Relaxed surfaces of TaSe2 (P-3)

Miller indices refer to the conventional cell with roughly a = 12.6 Å, c = 6.3 Å. A slab's termination, or an adsorbate's site, needn't be the most stable one. Unless it was free, the lattice is the bulk crystal's, which may come from another functional.

A (0001) slab (52 Se and 26 Ta atoms), relaxed in r2SCAN+rVV10:
78
Lattice="12.5725 0 0 -6.2862 10.8881 0 0 0 24.8453" pbc="T T F"
Se 1.874 0.547 7.427
Se 11.162 1.349 7.427
Se 5.823 8.992 7.427
Se 0.937 3.826 7.487
Se -3.441 8.164 7.487
Se 2.505 9.787 7.487
Se 7.707 2.143 7.672
Se 4.289 3.142 7.672
Se -2.373 4.745 7.698
Se 6.862 5.603 7.672
Se 3.363 6.461 7.698
Se 0 7.259 7.699
Se -0.991 10.57 7.698
Ta 0 0 9.22
Ta 9.453 0.77 9.222
Ta 5.497 1.651 9.215
Ta 2.226 2.317 9.222
Ta -0.912 3.084 9.216
Ta 8.394 3.935 9.215
Ta 4.968 5.302 9.215
Ta 1.312 5.57 9.238
Ta -2.119 6.967 9.238
Ta 7.18 7.802 9.222
Ta 4.071 8.556 9.216
Ta 0.807 9.239 9.238
Ta -3.159 10.136 9.216
Se 7.288 0.318 10.753
Se 6.286 3.629 10.764
Se 2.918 4.417 10.753
Se -0.583 5.281 10.777
Se 8.653 6.153 10.753
Se 2.005 7.742 10.777
Se -1.421 8.753 10.777
Se 3.785 1.103 10.955
Se 0.461 1.89 10.982
Se 9.724 2.726 10.955
Se 5.349 7.058 10.955
Se -4.88 9.544 10.982
Se 4.419 10.342 10.982
Se 1.867 0.546 13.863
Se 11.166 1.344 13.863
Se 0.937 3.83 13.891
Se -3.438 8.162 13.891
Se 5.826 8.998 13.863
Se 2.501 9.785 13.891
Se 7.707 2.135 14.068
Se 4.282 3.146 14.068
Se -2.367 4.736 14.092
Se 6.87 5.607 14.068
Se 3.368 6.471 14.092
Se 0 7.259 14.082
Se -1.002 10.57 14.092
Ta 0 0 15.625
Ta 9.445 0.752 15.629
Ta 5.479 1.649 15.607
Ta 2.215 2.332 15.629
Ta -0.893 3.086 15.624
Ta 8.405 3.921 15.607
Ta 4.974 5.318 15.607
Ta 1.319 5.586 15.63
Ta -2.108 6.953 15.63
Ta 7.199 7.804 15.629
Ta 4.06 8.571 15.624
Ta 0.79 9.237 15.63
Ta -3.167 10.118 15.624
Se 7.277 0.318 17.147
Se 6.286 3.629 17.146
Se 2.923 4.427 17.147
Se 8.659 6.143 17.147
Se -0.576 5.285 17.173
Se 1.997 7.746 17.173
Se -1.421 8.745 17.173
Se 3.782 1.102 17.358
Se 0.463 1.896 17.418
Se 9.728 2.724 17.358
Se 5.349 7.062 17.358
Se -4.876 9.539 17.418
Se 4.413 10.341 17.418

A (13-40) slab (104 Se and 52 Ta atoms), relaxed in r2SCAN+rVV10 with the first 52 atoms held:
156
Lattice="6.4176 0 0 0 45.3306 0 0 0 26.0956" pbc="T T F"
Ta 6.402 12.142 11.238
Ta 0.016 19.407 11.334
Ta 0.002 22.785 11.309
Ta 6.416 26.014 11.32
Ta 0.016 29.348 11.442
Ta 6.416 33.384 11.527
Ta 0 36.613 11.538
Ta 0.002 39.843 11.549
Ta 6.402 43.878 11.634
Ta 6.402 8.489 11.742
Ta 0.002 1.882 11.756
Ta 6.416 5.111 11.767
Ta 0.016 15.754 11.838
Se 1.536 10.461 12.545
Se 1.73 24.398 12.467
Se 1.561 31.376 12.451
Se 1.764 34.92 12.509
Se 1.764 38.301 12.519
Se 1.534 41.828 12.502
Se 1.73 0.072 12.574
Se 1.764 3.493 12.606
Se 1.73 6.912 12.592
Se 1.534 13.919 12.579
Se 1.561 17.519 12.586
Se 1.534 20.966 12.552
Se 1.561 27.818 12.597
Se 4.857 12.283 13.499
Se 4.883 19.134 13.543
Se 4.857 22.581 13.51
Se 4.883 26.181 13.517
Se 4.688 33.188 13.503
Se 4.654 36.607 13.49
Se 4.688 40.028 13.521
Se 4.654 1.8 13.577
Se 4.654 5.18 13.587
Se 4.857 8.724 13.645
Se 4.688 15.702 13.629
Se 4.881 29.639 13.551
Se 4.883 43.603 13.593
Ta 6.402 24.347 14.258
Ta 0.002 34.989 14.329
Ta 6.416 38.218 14.34
Ta 0.016 31.612 14.354
Ta 6.416 0.258 14.547
Ta 0.016 41.553 14.461
Ta 0 3.487 14.558
Ta 0.002 6.716 14.569
Ta 6.402 10.752 14.654
Ta 0.002 14.086 14.775
Ta 6.416 17.316 14.786
Ta 6.402 20.693 14.762
Ta 0.016 27.958 14.858
Se 5.507 12.159 7.11
Se 5.615 19.21 7.062
Se 5.399 29.602 7.137
Se 5.333 33.189 7.143
Se 5.373 36.655 7.135
Se 5.422 1.798 7.182
Se 5.409 5.199 7.183
Se 5.175 22.68 7.215
Se 5.238 26.102 7.172
Se 5.339 40.114 7.207
Se 5.434 43.611 7.195
Se 5.249 8.734 7.33
Se 5.169 15.604 7.276
Ta 6.184 17.36 8.592
Ta 6.216 31.398 8.609
Ta 6.276 0.057 8.737
Ta 6.221 7 8.701
Ta 6.35 21.119 8.715
Ta 6.298 27.716 8.709
Ta 6.288 34.949 8.737
Ta 6.289 41.792 8.747
Ta 6.301 3.506 8.841
Ta 6.365 13.798 8.767
Ta 6.301 24.386 8.756
Ta 6.301 38.317 8.772
Ta 6.399 10.59 8.86
Se 1.768 22.695 9.336
Se 1.727 26.13 9.331
Se 1.867 12.258 9.371
Se 1.582 19.148 9.374
Se 1.563 29.638 9.375
Se 1.584 33.123 9.38
Se 1.667 36.619 9.442
Se 1.643 40.106 9.449
Se 1.608 1.764 9.539
Se 1.585 5.246 9.526
Se 1.581 8.672 9.515
Se 1.533 15.739 9.492
Se 1.585 43.619 9.465
Se 4.626 20.978 10.495
Se 4.558 24.403 10.52
Se 4.617 27.82 10.509
Se 4.62 34.911 10.507
Se 4.619 38.311 10.524
Se 4.686 0.099 10.587
Se 4.659 3.506 10.639
Se 4.714 6.912 10.624
Se 4.699 10.356 10.642
Se 4.743 14.002 10.594
Se 4.74 17.458 10.564
Se 4.794 31.38 10.553
Se 4.804 41.863 10.636
Se 1.624 8.72 15.542
Se 1.678 22.642 15.532
Se 1.674 26.098 15.501
Se 1.718 29.744 15.453
Se 1.704 33.188 15.472
Se 1.759 36.594 15.457
Se 1.732 40.001 15.509
Se 1.614 43.568 15.46
Se 1.799 1.789 15.571
Se 1.798 5.189 15.589
Se 1.8 12.28 15.586
Se 1.86 15.698 15.575
Se 1.792 19.122 15.601
Se 4.884 24.361 16.604
Se 4.837 31.428 16.581
Se 4.832 34.854 16.57
Se 4.81 38.336 16.556
Se 4.832 41.812 16.631
Se 4.774 45.324 16.647
Se 4.751 3.481 16.654
Se 4.834 6.978 16.715
Se 4.855 10.462 16.721
Se 4.835 20.952 16.722
Se 4.551 27.842 16.725
Se 4.69 13.97 16.765
Se 4.65 17.405 16.759
Ta 0.019 29.51 17.235
Ta 0.117 1.783 17.324
Ta 0.117 15.715 17.34
Ta 0.053 26.302 17.329
Ta 0.117 36.594 17.255
Ta 0.129 43.639 17.349
Ta 0.129 5.151 17.359
Ta 0.12 12.384 17.387
Ta 0.068 18.981 17.38
Ta 0.197 33.1 17.395
Ta 0.141 40.043 17.358
Ta 0.202 8.702 17.487
Ta 0.233 22.74 17.504
Se 1.249 24.496 18.82
Se 1.168 31.366 18.766
Se 1.18 13.999 18.924
Se 1.243 17.42 18.881
Se 1.009 34.901 18.913
Se 0.996 38.302 18.914
Se 0.983 41.82 18.901
Se 1.079 45.317 18.889
Se 1.045 3.445 18.961
Se 1.085 6.911 18.952
Se 1.018 10.498 18.959
Se 0.803 20.891 19.033
Se 0.91 27.941 18.986

A (10-10) slab (52 Se and 26 Ta atoms), relaxed in r2SCAN+rVV10 with the first 45 atoms held:
78
Lattice="6.4176 0 0 0 12.5725 0 0 0 36.9924" pbc="T T F"
Se 4.883 0.992 12.509
Se 1.764 8.16 12.74
Ta 6.416 3.149 12.958
Se 4.688 10.077 13.298
Se 1.764 4.876 13.542
Ta 0.016 11.783 13.844
Se 4.654 6.749 14.089
Se 1.561 1.422 14.337
Ta 6.416 8.517 14.528
Se 4.688 3.434 14.923
Ta 0.002 5.38 15.292
Se 1.561 10.575 15.334
Se 4.881 0 15.822
Se 1.73 7.225 16.029
Ta 0.016 2.107 16.128
Se 4.883 9.207 16.619
Se 1.534 3.913 16.936
Se 4.857 5.711 17.477
Ta 0.016 11.254 17.495
Se 1.561 0.576 17.797
Ta 6.402 7.604 17.779
Se 4.883 2.373 18.338
Se 1.534 9.652 18.654
Ta 6.402 4.179 19.146
Se 4.688 11.634 19.245
Se 1.536 6.286 19.452
Se 4.857 8.284 19.94
Ta 6.416 0.906 19.981
Se 1.73 2.853 20.35
Ta 0.002 10.341 20.746
Se 4.857 4.864 20.937
Se 1.764 12.109 21.185
Ta 6.402 7.075 21.429
Se 4.654 1.41 21.732
Se 1.73 8.781 21.976
Ta 0.002 3.137 22.316
Se 4.654 10.699 22.534
Se 1.534 5.294 22.765
Ta 0 0 23.081
Se 4.883 7.278 23.397
Se 1.764 1.874 23.628
Ta 6.416 9.435 23.846
Se 4.688 3.791 24.186
Se 1.764 11.162 24.43
Ta 0.016 5.497 24.733
Se 5.526 8.798 7.136
Se 5.289 5.351 7.92
Se 1.198 0.004 8.15
Ta 0.107 10.483 8.548
Se 4.781 2.146 8.953
Ta 6.342 7.217 9.142
Se 1.79 9.048 9.549
Ta 6.205 4.074 9.938
Se 4.792 11.156 10.088
Se 1.671 5.788 10.227
Ta 6.255 0.869 10.378
Se 1.632 2.514 10.917
Se 4.704 7.733 10.855
Ta 0.046 9.53 11.558
Se 4.583 4.451 11.699
Se 1.503 11.669 11.814
Ta 0.005 6.263 12.269
Se 4.719 0.431 25.031
Se 1.642 7.695 25.174
Ta 0.018 2.302 25.39
Se 4.819 9.658 25.978
Se 1.758 4.283 26.127
Ta 0.071 11.635 26.243
Se 4.879 6.324 26.768
Se 1.78 0.934 26.892
Ta 0.251 8.284 27.037
Se 4.742 3.012 27.382
Ta 0.161 4.83 27.897
Se 1.505 10.113 27.941
Ta 6.393 1.571 28.416
Se 5.19 12.122 28.691
Se 1.109 6.803 28.995
Se 0.898 3.295 29.879

A (12-31) slab (104 Se and 52 Ta atoms), relaxed in r2SCAN+rVV10 with the first 55 atoms held:
156
Lattice="14.1157 0 0 0.2365 17.9653 0 0 0 28.8556" pbc="T T F"
Se 11.343 11.713 11.999
Ta 13.657 12.664 12.036
Se 8.364 13.372 12.268
Ta 10.74 14.247 12.383
Se 5.426 15.101 12.536
Se 10.375 16.851 12.48
Se 7.101 0.494 12.566
Ta 7.947 15.847 12.641
Ta 1.751 1.649 12.743
Se 4.14 2.241 12.815
Se 2.456 17.024 12.872
Ta 5.038 17.547 12.886
Se 1.014 4.007 13.082
Se 13.338 0.761 13.166
Se 10.212 2.526 13.433
Ta 9.55 5.186 13.362
Se 12.133 5.709 13.376
Ta 12.601 3.119 13.505
Ta 6.642 6.886 13.606
Se 7.251 4.274 13.682
Se 9.163 7.632 13.711
Se 4.213 5.882 13.768
Ta 3.849 8.486 13.865
Se 6.225 9.361 13.98
Se 1.306 7.635 14.229
Ta 0.932 10.069 14.211
Se 3.245 11.02 14.249
Se 12.376 9.476 14.378
Se 14.166 12.621 14.477
Se 9.207 11.063 14.588
Ta 11.548 12.043 14.601
Se 6.283 12.736 14.855
Ta 8.753 13.64 14.856
Se 11.224 14.543 14.857
Ta 5.958 15.237 15.111
Se 8.299 16.217 15.124
Se 3.34 14.659 15.235
Se 5.13 17.804 15.334
Se 1.848 1.679 15.483
Se 14.261 16.26 15.463
Ta 2.459 17.211 15.5
Se 11.282 17.918 15.732
Ta 13.421 0.828 15.847
Se 13.057 3.432 15.944
Se 8.107 1.682 16.001
Se 10.018 5.041 16.03
Ta 10.628 2.429 16.105
Ta 4.669 6.196 16.207
Se 5.137 3.606 16.336
Se 7.058 6.788 16.279
Ta 7.72 4.128 16.35
Se 3.931 8.554 16.546
Se 2.14 5.307 16.63
Ta 12.468 9.733 16.826
Se 0.935 10.255 16.84
Se 5.145 5.007 7.234
Se 6.685 0.742 7.336
Se 3.077 1.843 7.635
Se 2.206 6.81 7.574
Se 13.281 8.484 7.8
Ta 5.327 2.715 7.927
Se 0.307 3.648 7.895
Se 10.219 10.345 8.141
Ta 2.751 4.426 8.237
Se 11.568 5.552 8.265
Se 7.208 12.023 8.335
Ta 14.12 6.087 8.452
Se 8.564 7.283 8.496
Ta 11.032 8.076 8.706
Se 4.292 13.788 8.723
Se 5.479 8.922 8.783
Se 1.234 15.481 8.847
Ta 7.898 9.709 9.026
Se 12.269 17.219 8.965
Se 2.502 10.704 9.063
Ta 4.986 11.379 9.315
Se 13.635 12.545 9.339
Ta 2.062 13.163 9.543
Se 10.626 14.242 9.64
Ta 6.751 0.545 9.843
Se 9.277 1.147 9.768
Ta 13.08 15.018 9.761
Se 7.653 15.949 9.883
Ta 10.018 16.743 10.086
Ta 3.58 2.294 10.198
Se 4.622 17.657 10.222
Se 1.186 1.249 10.313
Se 6.176 3.004 10.264
Ta 0.894 3.848 10.474
Se 3.275 4.84 10.616
Se 12.432 2.985 10.755
Se 9.409 4.891 10.868
Ta 12.006 5.374 10.866
Se 0.252 6.428 10.86
Se 6.244 6.463 11.084
Se 11.27 8.088 11.086
Ta 8.572 7.359 11.221
Se 3.286 8.131 11.358
Se 8.269 9.928 11.407
Ta 5.738 9.009 11.472
Se 0.384 10.15 11.723
Ta 2.97 10.585 11.738
Se 5.353 11.638 11.689
Se 2.232 13.288 11.925
Se 13.321 15.2 12.185
Se 13.003 7.012 16.674
Ta 1.292 7.726 16.951
Se 10.082 8.78 16.979
Ta 9.554 11.474 17.044
Se 7.114 10.447 17.204
Se 12.062 12.176 17.189
Ta 6.763 13.082 17.299
Se 4.164 12.211 17.513
Se 9.143 13.944 17.465
Ta 3.852 14.784 17.641
Se 6.198 15.604 17.727
Se 1.165 14.057 17.791
Se 12.165 15.66 18.027
Ta 0.413 16.731 17.976
Se 3.009 17.223 17.989
Ta 11.547 0.32 18.252
Se 13.995 1.233 18.332
Se 9.28 17.381 18.346
Ta 8.76 1.994 18.487
Se 6.105 1.251 18.641
Se 11.106 2.918 18.562
Se 7.789 4.428 18.824
Ta 5.084 3.742 18.972
Ta 2.227 5.593 19.02
Se 2.814 3.013 19.15
Se 4.802 6.203 19.088
Ta 13.644 7.22 19.055
Ta 10.467 8.782 19.391
Se 1.952 8.052 19.487
Se 12.873 9.648 19.534
Ta 7.486 10.661 19.6
Se 11.145 6.523 19.828
Se 9.894 11.365 19.783
Se 14.168 4.908 19.947
Ta 4.399 12.343 19.932
Se 6.882 13.105 20.062
Ta 1.285 14.21 20.175
Se 8.172 8.362 20.34
Se 3.865 14.811 20.362
Ta 12.511 15.969 20.401
Se 5.219 10.099 20.619
Se 0.898 16.655 20.645
Ta 9.789 17.661 20.698
Se 11.932 0.481 20.907
Ta 6.859 1.504 20.924
Se 2.153 11.872 20.851
Se 13.195 13.532 20.988
Se 9.154 2.271 21.151
Se 10.278 15.315 21.388
Se 5.444 3.33 21.596
Se 7.361 17.233 21.764

A (01-11) slab (52 Se and 26 Ta atoms), relaxed in r2SCAN+rVV10 with the first 32 atoms held:
78
Lattice="12.5725 0 0 -6.2862 12.6387 0 0 0 27.6229" pbc="T T F"
Se -3.913 11.032 11.703
Ta 10.341 1.248 11.804
Se 1.874 4.625 11.858
Se 5.294 3.765 12.099
Se -0.576 10.277 12.117
Ta 0.906 0.588 12.189
Se 2.921 9.552 12.576
Ta -2.107 12.499 12.601
Se 8.781 3.185 12.668
Se 6.286 8.864 12.979
Se -0.463 2.521 13.099
Se -2.853 7.991 13.269
Ta 1.318 11.322 13.295
Se 2.853 1.785 13.493
Ta 4.968 11.093 13.467
Se 0.463 7.255 13.663
Se 6.286 0.912 13.783
Se 3.791 6.591 14.094
Se 9.652 0.224 14.186
Ta -4.179 9.915 14.161
Ta -0.906 9.189 14.573
Se -5.711 12.137 14.644
Se 7.278 6.011 14.663
Se -1.874 5.151 14.903
Ta 2.231 8.528 14.958
Se -2.373 11.383 15.059
Se 1.41 4.46 15.311
Ta 5.497 7.948 15.32
Se 0.938 10.7 15.688
Ta -3.137 7.175 15.755
Se 4.864 3.878 15.889
Se 4.289 10.016 15.895
Se 6.33 6.199 7.56
Se 9.858 4.566 7.719
Se 0.536 4.057 8.156
Se 3.801 3.527 8.573
Ta 8.44 6.3 8.671
Se -2.468 8.038 8.828
Se 7.211 2.831 9.117
Ta -0.889 5.882 9.111
Se 10.731 1.791 9.335
Se 0.955 7.518 9.395
Ta 2.228 5.331 9.59
Se 1.452 1.152 9.727
Ta 5.448 4.902 9.832
Ta 9.391 3.718 10.248
Se 4.865 0.639 10.331
Se 4.167 6.886 10.339
Ta 0.029 3.133 10.642
Se 7.757 5.856 10.941
Se 1.988 12.389 10.876
Ta 3.142 2.515 11.035
Se 5.356 11.703 11.074
Ta 7.063 1.825 11.419
Se -1.411 5.249 11.392
Ta -0.002 6.523 16.148
Se 8.236 3.064 16.236
Se 7.694 9.166 16.393
Ta 3.118 5.922 16.526
Se -0.977 2.383 16.573
Ta 7.059 5.232 16.988
Se -1.409 8.609 16.991
Ta 10.252 4.586 17.322
Se 2.425 1.594 17.357
Se 1.867 7.908 17.423
Ta 0.899 3.814 17.691
Se 5.264 7.019 17.668
Ta 4.252 2.992 18.007
Se 8.772 6.57 18.216
Se 5.75 0.883 18.259
Ta 7.715 2.329 18.496
Se -0.45 5.763 18.637
Se 9.248 0.264 18.84
Ta 10.958 2.014 18.903
Se 2.879 4.872 19.003
Se 6.242 4.169 19.373
Se 9.519 3.751 19.804
Se 0.427 2.312 20.046

A (10-11) slab (52 Se and 26 Ta atoms), relaxed in r2SCAN+rVV10 with the first 35 atoms held:
78
Lattice="12.5725 0 0 6.2862 12.6387 0 0 0 28.7617" pbc="T T F"
Ta 7.075 5.103 12.033
Se 9.652 1.925 12.106
Se 7.278 7.569 12.341
Ta 10.341 4.505 12.364
Se 13.148 1.173 12.519
Ta 13.479 3.848 12.756
Se 3.913 0.444 12.979
Se 10.699 6.942 12.977
Ta 4.179 3.136 13.192
Se 13.511 12.202 13.271
Se 13.983 6.251 13.385
Se 4.864 5.463 13.613
Se 16.861 11.689 13.77
Ta 7.604 1.958 13.886
Ta 11.254 1.697 14.003
Se 8.284 4.604 14.119
Se 7.708 10.831 14.276
Se 11.162 10.043 14.504
Se 11.634 4.091 14.618
Ta 2.107 0.519 14.697
Se 2.373 3.211 14.91
Se 14.446 9.352 14.912
Ta 11.666 12.445 15.133
Se 5.711 2.482 15.37
Se 5.294 8.725 15.548
Ta 14.804 11.788 15.525
Se 9.207 1.73 15.783
Se 8.781 7.946 15.78
Ta 18.07 11.191 15.856
Se 12.572 1.044 16.19
Se 12.109 7.247 16.152
Ta 9.435 10.436 16.322
Se 15.425 6.546 16.605
Ta 12.572 9.776 16.709
Se 3.434 0.368 16.813
Se 10.092 10.445 7.875
Se 13.525 9.646 8.076
Se 16.733 8.543 8.181
Se 7.713 7.503 8.735
Se 11.131 6.727 8.974
Se 14.42 5.967 9.363
Ta 8.418 9.7 9.438
Ta 11.636 9.038 9.556
Ta 14.77 8.321 9.844
Se 5.305 5.539 10.029
Se 8.775 4.588 10.247
Ta 5.44 8.065 10.164
Se 6.346 10.621 10.236
Se 12.098 3.876 10.593
Ta 9.356 7.02 10.881
Se 2.851 3.24 11.062
Ta 12.544 6.361 11.232
Se 9.839 9.636 11.391
Ta 3.148 5.756 11.615
Se 13.059 8.959 11.613
Se 6.285 2.604 11.705
Se 16.322 8.402 11.946
Se 6.262 5.858 17.108
Ta 15.682 9.163 17.069
Se 9.547 5.254 17.319
Se 13.04 12.324 17.281
Ta 7.027 8.484 17.459
Se 16.355 11.62 17.651
Ta 10.321 7.823 17.859
Se 7.292 10.892 17.897
Se 12.98 4.294 18.31
Ta 13.515 7.097 18.279
Se 10.71 10.241 18.535
Ta 4.251 6.469 18.728
Se 13.976 9.489 18.94
Se 4.856 8.761 19.138
Ta 7.701 5.646 19.162
Ta 10.989 5.138 19.259
Se 8.242 7.975 19.685
Se 11.641 7.339 20.12
Se 15.03 6.211 20.294
Se 5.707 5.097 20.441
Se 9.23 4.247 20.72

A (12-30) slab (78 Se and 39 Ta atoms), relaxed in r2SCAN+rVV10 with the first 47 atoms held:
117
Lattice="6.4176 0 0 0 33.2636 0 0 0 28.6321" pbc="T T F"
Ta 0.016 7.03 11.94
Se 4.654 16.03 11.882
Se 1.561 28.409 12.006
Se 4.857 19.554 12.262
Se 1.534 31.845 12.285
Ta 6.416 11.041 12.391
Se 4.857 23.111 12.439
Se 1.73 2.007 12.512
Ta 0 14.256 12.695
Se 4.688 26.505 12.879
Se 1.561 5.4 12.951
Ta 0.002 17.471 13
Se 1.561 8.958 13.129
Se 4.883 29.93 13.106
Se 4.857 0.102 13.385
Se 1.764 12.482 13.508
Ta 6.402 21.482 13.451
Se 4.883 3.687 13.719
Se 1.764 15.847 13.825
Ta 0.002 24.792 13.874
Se 4.881 7.128 14.067
Se 1.534 19.362 14.129
Ta 6.416 28.007 14.178
Ta 6.402 1.793 14.29
Se 4.688 10.667 14.342
Se 1.73 22.915 14.525
Ta 6.402 31.372 14.46
Se 4.654 14.073 14.638
Se 1.764 26.319 14.868
Ta 0.016 9.019 15.046
Se 4.688 17.476 14.981
Ta 0.016 5.335 15.216
Se 1.73 29.725 15.164
Ta 0.002 12.385 15.327
Se 1.536 0 15.439
Se 4.883 21.03 15.377
Ta 6.416 15.6 15.632
Se 4.654 24.544 15.681
Se 1.534 3.441 15.787
Se 4.654 27.91 15.998
Se 1.561 7.026 16.121
Ta 0.016 18.909 16.055
Se 1.534 10.461 16.4
Se 4.857 31.434 16.377
Ta 6.416 22.921 16.506
Se 4.857 1.728 16.554
Se 1.73 13.887 16.627
Se 5.356 0.692 7.068
Se 5.281 4.183 7.388
Se 5.395 7.707 7.683
Se 5.3 11.259 8.03
Se 5.353 14.705 8.348
Se 5.37 18.138 8.715
Se 1.325 30.404 8.741
Ta 0.096 32.54 8.658
Ta 6.303 2.384 8.82
Se 5.624 21.609 8.931
Ta 6.263 5.744 9.096
Se 5.719 25.15 9.172
Ta 6.226 9.379 9.332
Se 1.876 0.756 9.384
Se 1.66 4.063 9.622
Ta 6.289 12.863 9.777
Se 1.565 7.524 9.905
Se 4.994 28.432 9.851
Ta 6.327 16.196 10.122
Se 1.601 10.986 10.24
Se 4.677 32.012 10.277
Ta 6.371 19.639 10.384
Se 4.571 2.251 10.568
Se 1.686 14.445 10.621
Ta 0.025 23.266 10.598
Se 4.608 5.604 10.899
Ta 0.056 30.313 10.916
Se 1.693 17.903 10.953
Ta 6.305 26.79 11.075
Ta 6.413 0.538 11.239
Se 4.795 9.146 11.253
Se 1.666 21.415 11.297
Se 4.615 12.659 11.528
Ta 6.408 3.736 11.662
Se 1.655 24.939 11.661
Ta 6.417 26.067 16.755
Se 4.436 5.094 16.99
Se 1.735 17.277 16.956
Ta 6.39 29.393 17.018
Se 4.667 8.655 17.183
Se 1.618 20.837 17.225
Se 4.729 12.103 17.524
Ta 0.066 0.147 17.611
Ta 6.349 3.554 17.587
Se 1.817 24.342 17.639
Ta 6.229 6.704 17.797
Se 4.802 15.56 17.848
Se 1.729 27.716 17.928
Se 4.847 19.014 18.239
Se 1.592 31.246 18.187
Ta 6.384 10.246 18.257
Ta 0.058 13.737 18.401
Se 4.762 22.5 18.559
Se 1.497 1.692 18.715
Ta 0.151 17.199 18.813
Se 4.713 25.896 18.82
Se 4.577 29.204 19.027
Ta 0.139 20.809 19.119
Se 0.701 4.993 19.441
Ta 0.131 24.213 19.38
Se 0.77 8.383 19.595
Ta 0.048 27.485 19.662
Ta 6.273 30.749 19.8
Se 5.14 32.883 19.84
Se 0.833 11.875 19.933
Se 0.953 15.279 20.196
Se 1.008 18.82 20.487
Se 1.138 22.312 20.796
Se 1.094 25.777 21.139
Se 0.878 29.31 21.439

A (12-31) slab (104 Se and 52 Ta atoms), relaxed in r2SCAN+rVV10 with the first 57 atoms held:
156
Lattice="14.1157 0 0 0.2365 17.9653 0 0 0 29.0255" pbc="T T F"
Se 8.364 13.372 12.058
Ta 10.74 14.247 12.173
Se 5.426 15.101 12.327
Se 10.375 16.851 12.27
Se 7.101 0.494 12.356
Ta 7.947 15.847 12.431
Ta 1.751 1.649 12.533
Se 4.14 2.241 12.605
Se 2.456 17.024 12.662
Ta 5.038 17.547 12.676
Se 1.014 4.007 12.872
Se 13.338 0.761 12.956
Se 10.212 2.526 13.223
Ta 9.55 5.186 13.152
Se 12.133 5.709 13.166
Ta 12.601 3.119 13.295
Ta 6.642 6.886 13.397
Se 7.251 4.274 13.472
Se 9.163 7.632 13.501
Se 4.213 5.882 13.558
Ta 3.849 8.486 13.655
Se 6.225 9.361 13.77
Se 1.306 7.635 14.019
Ta 0.932 10.069 14.002
Se 3.245 11.02 14.039
Se 12.376 9.476 14.169
Se 14.166 12.621 14.267
Se 9.207 11.063 14.378
Ta 11.548 12.043 14.391
Se 6.283 12.736 14.645
Ta 8.753 13.64 14.646
Se 11.224 14.543 14.647
Ta 5.958 15.237 14.901
Se 8.299 16.217 14.914
Se 3.34 14.659 15.025
Se 5.13 17.804 15.124
Se 1.848 1.679 15.273
Se 14.261 16.26 15.253
Ta 2.459 17.211 15.291
Se 11.282 17.918 15.523
Ta 13.421 0.828 15.638
Se 13.057 3.432 15.734
Se 8.107 1.682 15.791
Se 10.018 5.041 15.82
Ta 10.628 2.429 15.896
Ta 4.669 6.196 15.997
Se 5.137 3.606 16.126
Ta 7.72 4.128 16.141
Se 7.058 6.788 16.069
Se 3.931 8.554 16.336
Se 2.14 5.307 16.42
Ta 12.468 9.733 16.616
Se 0.935 10.255 16.63
Se 13.13 7.073 16.687
Ta 1.403 7.665 16.759
Ta 9.56 11.432 16.861
Se 12.08 12.179 16.966
Se 2.153 6.701 7.239
Se 3.715 2.377 7.386
Se 13.23 8.481 7.56
Se 0.131 3.61 7.68
Ta 2.467 4.383 7.988
Se 10.234 10.38 7.974
Se 11.497 5.537 8.073
Ta 13.971 6.151 8.224
Se 7.228 12.053 8.174
Se 8.521 7.275 8.289
Ta 10.933 8.088 8.512
Se 4.281 13.766 8.504
Se 5.482 8.906 8.575
Se 1.231 15.418 8.638
Ta 7.882 9.723 8.838
Se 2.513 10.638 8.842
Se 9.023 0.868 8.92
Se 12.298 17.198 8.904
Ta 4.995 11.358 9.106
Se 13.628 12.464 9.136
Ta 2.073 13.08 9.323
Se 10.619 14.19 9.423
Ta 13.107 14.938 9.566
Se 7.61 15.885 9.701
Se 6.29 2.89 9.795
Ta 3.674 2.286 9.934
Ta 10.003 16.627 9.859
Se 4.636 17.648 9.895
Ta 6.729 0.54 9.957
Se 1.311 1.217 10.076
Ta 0.926 3.81 10.218
Se 3.329 4.779 10.313
Se 12.446 2.969 10.561
Se 0.234 6.411 10.614
Se 9.398 4.892 10.659
Ta 11.971 5.35 10.677
Se 6.255 6.45 10.882
Se 11.255 8.092 10.877
Ta 8.575 7.377 11.005
Se 3.305 8.116 11.151
Se 8.269 9.942 11.214
Ta 5.765 8.999 11.26
Se 0.39 10.059 11.501
Ta 2.966 10.573 11.525
Se 5.345 11.626 11.48
Se 2.223 13.239 11.705
Se 11.306 11.708 11.77
Ta 13.663 12.488 11.859
Se 13.347 15.075 11.979
Se 10.112 8.739 16.825
Se 7.119 10.428 17.012
Ta 6.787 13.072 17.089
Se 4.182 12.218 17.313
Se 9.168 13.918 17.252
Ta 3.863 14.791 17.436
Se 6.214 15.595 17.517
Se 1.183 14.053 17.595
Ta 0.465 16.729 17.748
Se 12.195 15.687 17.828
Se 3.023 17.237 17.787
Ta 11.475 0.362 18.03
Se 13.97 1.214 18.131
Se 9.255 17.333 18.08
Ta 8.765 1.946 18.289
Se 11.085 2.915 18.39
Se 6.113 1.233 18.473
Ta 5.436 3.938 18.639
Se 8.026 4.488 18.582
Se 3 2.948 18.671
Se 4.867 6.312 18.752
Ta 2.238 5.493 19.032
Ta 13.729 7.253 19.007
Ta 10.524 8.835 19.241
Se 2.044 8.008 19.316
Se 12.922 9.725 19.341
Ta 7.498 10.661 19.408
Se 14.012 4.83 19.498
Se 9.911 11.385 19.597
Ta 4.443 12.369 19.728
Se 11.24 6.65 19.916
Se 6.917 13.12 19.852
Ta 1.327 14.213 19.98
Se 8.204 8.382 20.154
Se 3.894 14.837 20.152
Ta 12.493 15.945 20.208
Se 5.237 10.117 20.429
Ta 9.662 17.589 20.449
Se 0.885 16.648 20.452
Se 11.838 0.427 20.707
Se 2.204 11.895 20.676
Ta 6.577 1.275 20.818
Se 13.245 13.527 20.802
Se 8.938 2.106 20.989
Ta 3.829 3.228 20.976
Se 10.284 15.222 21.108
Se 6.161 3.923 21.189
Se 7.329 16.918 21.364
Se 2.581 5.136 21.691
Se 4.194 0.964 21.846
